Relaxed structures: Fm-3m ZrO2(110) on Fd-3m Ca2Nb2O7(110)

4 cells of ZrO2(110) on 1 of Ca2Nb2O7(110), with [1-10] along [1-10]; the film is strained by +2.5% and +2.5% in the plane and −1.8% along its normal. The learned potential PET-MAD placed the film on the substrate, for up to three pairs of terminations. DFT then relaxed up to 6 Å on each side of the interface, with the rest of the substrate held and the rest of the film rigid, and the same atoms of each slab alone.

The interface (20 Ca, 20 Nb, 158 O and 44 Zr atoms), relaxed in r2SCAN+rVV10:
242
Lattice="7.3645 0 0 0 10.415 0 0 0 51.84" pbc="T T F"
O 1.492 2.868 6.806
O 5.863 2.868 6.813
Nb 7.36 3.786 7.306
Ca 3.673 4.006 7.361
O 1.39 5.416 7.575
O 5.986 5.421 7.574
O 3.684 6.147 8.763
Ca 1.875 1.319 9.014
Ca 5.483 1.318 9.017
O 0 7.291 9.038
O 3.678 2.783 9.084
O 0.001 3.284 9.115
Nb 1.745 6.417 9.129
Nb 5.614 6.416 9.131
O 3.681 10.117 9.074
O 7.363 0.307 9.284
O 2.253 7.931 10.286
O 5.115 7.932 10.289
O 1.471 5.232 10.523
O 5.891 5.231 10.523
Nb 3.682 9.238 10.667
Ca 0.001 9.172 10.825
Nb 0 3.808 11.005
Ca 3.682 3.805 11.048
O 2.259 0.065 11.342
O 5.102 0.066 11.345
O 1.462 2.675 11.318
O 5.9 2.676 11.316
O 0 0.596 12.75
Nb 1.841 1.302 12.75
Nb 5.523 1.302 12.75
O 3.682 2.008 12.75
O 0 4.612 12.75
O 3.682 5.207 12.75
Ca 1.841 6.509 12.75
Ca 5.523 6.509 12.75
O 0 7.811 12.75
O 3.682 8.407 12.75
O 2.262 0 14.17
O 5.102 0 14.17
O 1.42 2.604 14.17
O 5.945 2.604 14.17
Nb 0 3.906 14.591
Ca 3.682 3.906 14.591
Ca 0 9.113 14.591
Nb 3.682 9.113 14.591
O 1.42 5.207 15.012
O 5.945 5.207 15.012
O 2.262 7.811 15.012
O 5.102 7.811 15.012
O 0 0 16.432
Ca 1.841 1.302 16.432
Ca 5.523 1.302 16.432
O 3.682 2.604 16.432
O 0 3.2 16.432
O 3.682 5.803 16.432
Nb 1.841 6.509 16.432
Nb 5.523 6.509 16.432
O 0 7.215 16.432
O 3.682 9.819 16.432
O 1.42 5.207 17.852
O 5.945 5.207 17.852
O 2.262 7.811 17.852
O 5.102 7.811 17.852
Nb 0 3.906 18.273
Ca 3.682 3.906 18.273
Ca 0 9.113 18.273
Nb 3.682 9.113 18.273
O 2.262 0 18.695
O 5.102 0 18.695
O 1.42 2.604 18.695
O 5.945 2.604 18.695
O 3.681 5.292 20.006
Ca 1.866 6.6 20.027
Ca 5.496 6.601 20.027
O 0.021 0.628 20.07
Nb 5.602 1.24 20.076
Nb 1.943 1.301 20.072
O 3.699 2.057 20.099
O 7.36 4.588 20.123
O 7.362 7.859 20.147
O 3.681 8.457 20.118
O 2.24 0.02 21.491
O 5.116 0.015 21.491
O 1.414 2.62 21.546
O 5.953 2.615 21.553
Ca 3.697 3.99 21.809
Nb 7.363 3.821 21.926
Ca 0.009 9.14 22.087
O 1.454 5.249 22.212
O 5.905 5.249 22.223
Nb 3.675 9.262 22.18
O 5.097 7.949 22.634
O 2.253 7.952 22.629
O 0.005 0.368 23.508
O 3.677 5.805 23.524
Ca 1.937 1.315 23.576
Ca 5.432 1.302 23.597
O 3.691 2.752 23.597
Nb 1.813 6.392 23.636
Nb 5.562 6.406 23.644
O 7.36 7.111 23.755
O 3.677 10.124 23.762
O 0 3.706 23.915
Ca 3.69 3.891 25.437
O 1.842 5.832 25.442
O 5.466 5.844 25.457
O 1.666 2.363 25.677
O 5.726 2.357 25.706
Nb 7.362 3.255 25.823
O 0.022 4.599 27.12
O 3.573 7.572 27.319
O 6.871 10.011 27.297
O 3.636 10.331 27.339
O 3.729 2.426 27.396
Zr 2.058 1.332 27.531
O 3.619 5.05 27.488
Zr 1.821 6.424 27.488
Zr 5.333 6.457 27.485
O 7.278 7.265 27.489
Zr 5.491 1.101 27.561
O 0.039 2.116 27.591
Zr 7.236 8.952 28.943
Zr 3.567 9.023 28.955
O 1.676 0.036 29.057
Zr 3.744 3.773 29.078
O 5.614 5.214 29.094
O 1.613 5.252 29.132
O 1.781 7.89 29.136
O 5.368 7.867 29.135
O 5.5 2.626 29.176
O 1.91 2.683 29.171
Zr 0.004 3.705 29.19
O 5.355 0.002 29.27
O 7.338 2.197 30.869
O 3.636 4.787 30.869
O 7.285 4.788 30.943
O 7.276 7.364 30.923
O 3.461 9.937 30.882
O 7.303 10.005 30.897
Zr 1.827 1.041 30.96
Zr 5.523 1.118 30.987
O 3.649 2.108 30.965
Zr 5.445 6.339 30.956
Zr 1.75 6.357 30.951
O 3.605 7.322 30.97
O 1.767 2.457 32.69
O 5.449 2.457 32.69
Zr 3.608 3.748 32.689
Zr 7.291 3.748 32.689
O 1.767 5.039 32.689
O 5.45 5.039 32.689
O 1.767 7.665 32.69
O 5.449 7.665 32.69
Zr 3.608 8.956 32.689
Zr 7.291 8.956 32.689
O 1.767 10.246 32.689
O 5.45 10.246 32.689
Zr 1.767 1.145 34.453
Zr 5.45 1.145 34.453
O 3.609 2.435 34.453
O 7.291 2.435 34.453
O 3.608 5.061 34.454
O 7.29 5.061 34.454
Zr 1.767 6.352 34.453
Zr 5.45 6.352 34.453
O 3.609 7.642 34.453
O 7.291 7.642 34.453
O 3.608 10.268 34.454
O 7.29 10.268 34.454
O 1.767 2.457 36.218
O 5.449 2.457 36.218
Zr 3.608 3.748 36.218
Zr 7.291 3.748 36.218
O 1.767 5.039 36.218
O 5.45 5.039 36.218
O 1.767 7.665 36.218
O 5.449 7.665 36.218
Zr 3.608 8.956 36.218
Zr 7.291 8.956 36.218
O 1.767 10.246 36.218
O 5.45 10.246 36.218
Zr 1.767 1.145 37.982
Zr 5.45 1.145 37.982
O 3.609 2.435 37.982
O 7.291 2.435 37.982
O 3.608 5.061 37.983
O 7.29 5.061 37.983
Zr 1.767 6.352 37.982
Zr 5.45 6.352 37.982
O 3.609 7.642 37.982
O 7.291 7.642 37.982
O 3.608 10.268 37.983
O 7.29 10.268 37.983
O 1.767 2.457 39.747
O 5.449 2.457 39.747
Zr 3.608 3.748 39.746
Zr 7.291 3.748 39.746
O 1.767 5.039 39.746
O 5.45 5.039 39.746
O 1.767 7.665 39.747
O 5.449 7.665 39.747
Zr 3.608 8.956 39.746
Zr 7.291 8.956 39.746
O 1.767 10.246 39.746
O 5.45 10.246 39.746
Zr 1.767 1.144 41.418
Zr 5.449 1.144 41.418
Zr 1.767 6.352 41.418
Zr 5.449 6.352 41.418
O 3.61 2.428 41.497
O 7.292 2.428 41.497
O 3.61 5.068 41.498
O 7.292 5.068 41.498
O 3.61 7.636 41.497
O 7.292 7.636 41.497
O 3.61 10.276 41.498
O 7.292 10.276 41.498
O 1.769 2.463 43.258
O 5.451 2.463 43.258
O 1.769 5.022 43.26
O 5.451 5.022 43.26
O 1.769 7.671 43.258
O 5.451 7.671 43.258
O 1.769 10.23 43.26
O 5.451 10.23 43.26
Zr 3.611 3.749 43.451
Zr 7.293 3.749 43.451
Zr 3.611 8.957 43.451
Zr 7.293 8.957 43.451
Zr 1.768 1.145 44.782
Zr 5.45 1.145 44.782
Zr 1.768 6.352 44.782
Zr 5.45 6.352 44.782
O 3.609 2.382 45.044
O 7.292 2.382 45.044
O 3.609 5.131 45.042
O 7.291 5.131 45.042
O 3.609 7.59 45.044
O 7.292 7.59 45.044
O 3.609 10.338 45.042
O 7.291 10.338 45.042

The strained slab of Fm-3m ZrO2(110) alone (88 O and 44 Zr atoms), relaxed in r2SCAN+rVV10:
132
Lattice="7.3645 0 0 0 10.415 0 0 0 32" pbc="T T F"
O 3.606 4.825 7.111
O 7.272 4.824 7.111
O 3.602 10.032 7.111
O 7.274 10.032 7.111
O 3.589 2.058 7.158
O 7.286 2.058 7.158
O 3.583 7.265 7.158
O 7.29 7.266 7.158
Zr 1.755 0.743 7.436
Zr 5.437 0.733 7.436
Zr 5.438 5.937 7.436
Zr 1.755 5.954 7.436
Zr 3.597 3.402 8.665
Zr 7.281 3.402 8.665
Zr 3.596 8.61 8.665
Zr 7.28 8.61 8.665
O 5.437 2.043 8.95
O 1.757 4.588 8.924
O 5.439 4.587 8.937
O 5.436 7.251 8.948
O 1.756 9.796 8.927
O 5.438 9.795 8.934
O 1.755 2.045 8.956
O 1.754 7.253 8.957
O 3.594 2.796 10.716
O 7.274 2.796 10.716
O 3.594 8.004 10.716
O 7.271 8.003 10.716
O 3.601 0.237 10.872
O 7.284 0.237 10.872
Zr 1.765 1.192 10.896
Zr 5.447 1.192 10.894
O 3.601 5.445 10.872
O 7.285 5.444 10.872
Zr 1.766 6.4 10.897
Zr 5.449 6.4 10.894
O 1.758 2.469 12.552
O 5.44 2.469 12.552
Zr 3.599 3.761 12.552
Zr 7.281 3.761 12.552
O 1.758 5.051 12.552
O 5.44 5.051 12.552
O 1.758 7.677 12.552
O 5.44 7.677 12.552
Zr 3.599 8.968 12.552
Zr 7.281 8.968 12.552
O 1.758 10.258 12.552
O 5.44 10.258 12.552
Zr 1.758 1.157 14.316
Zr 5.44 1.157 14.316
O 3.599 2.447 14.316
O 7.281 2.447 14.316
O 3.599 5.073 14.317
O 7.281 5.073 14.317
Zr 1.758 6.364 14.316
Zr 5.44 6.364 14.316
O 3.599 7.655 14.316
O 7.281 7.655 14.316
O 3.599 10.281 14.317
O 7.281 10.281 14.317
O 1.758 2.469 16.081
O 5.44 2.469 16.081
Zr 3.599 3.761 16.081
Zr 7.281 3.761 16.081
O 1.758 5.051 16.08
O 5.44 5.051 16.08
O 1.758 7.677 16.081
O 5.44 7.677 16.081
Zr 3.599 8.968 16.081
Zr 7.281 8.968 16.081
O 1.758 10.258 16.08
O 5.44 10.258 16.08
Zr 1.758 1.157 17.845
Zr 5.44 1.157 17.845
O 3.599 2.447 17.845
O 7.281 2.447 17.845
O 3.599 5.073 17.845
O 7.281 5.073 17.845
Zr 1.758 6.364 17.845
Zr 5.44 6.364 17.845
O 3.599 7.655 17.845
O 7.281 7.655 17.845
O 3.599 10.281 17.845
O 7.281 10.281 17.845
O 1.758 2.469 19.61
O 5.44 2.469 19.61
Zr 3.599 3.761 19.609
Zr 7.281 3.761 19.609
O 1.758 5.051 19.609
O 5.44 5.051 19.609
O 1.758 7.677 19.61
O 5.44 7.677 19.61
Zr 3.599 8.968 19.609
Zr 7.281 8.968 19.609
O 1.758 10.258 19.609
O 5.44 10.258 19.609
Zr 1.758 1.156 21.281
Zr 5.44 1.156 21.281
Zr 1.758 6.364 21.281
Zr 5.44 6.364 21.281
O 3.6 2.44 21.36
O 7.283 2.44 21.36
O 3.6 5.08 21.361
O 7.283 5.08 21.361
O 3.6 7.648 21.36
O 7.283 7.648 21.36
O 3.6 10.288 21.361
O 7.283 10.288 21.361
O 1.759 2.475 23.121
O 5.442 2.475 23.121
O 1.76 5.035 23.122
O 5.442 5.035 23.122
O 1.759 7.683 23.121
O 5.442 7.683 23.121
O 1.76 10.242 23.122
O 5.442 10.242 23.122
Zr 3.602 3.761 23.314
Zr 7.284 3.761 23.314
Zr 3.602 8.969 23.314
Zr 7.284 8.969 23.314
Zr 1.758 1.157 24.645
Zr 5.441 1.157 24.645
Zr 1.758 6.364 24.645
Zr 5.441 6.364 24.645
O 3.6 2.394 24.907
O 7.282 2.394 24.907
O 3.6 5.143 24.905
O 7.282 5.143 24.905
O 3.6 7.602 24.907
O 7.282 7.602 24.907
O 3.6 10.351 24.905
O 7.282 10.351 24.905
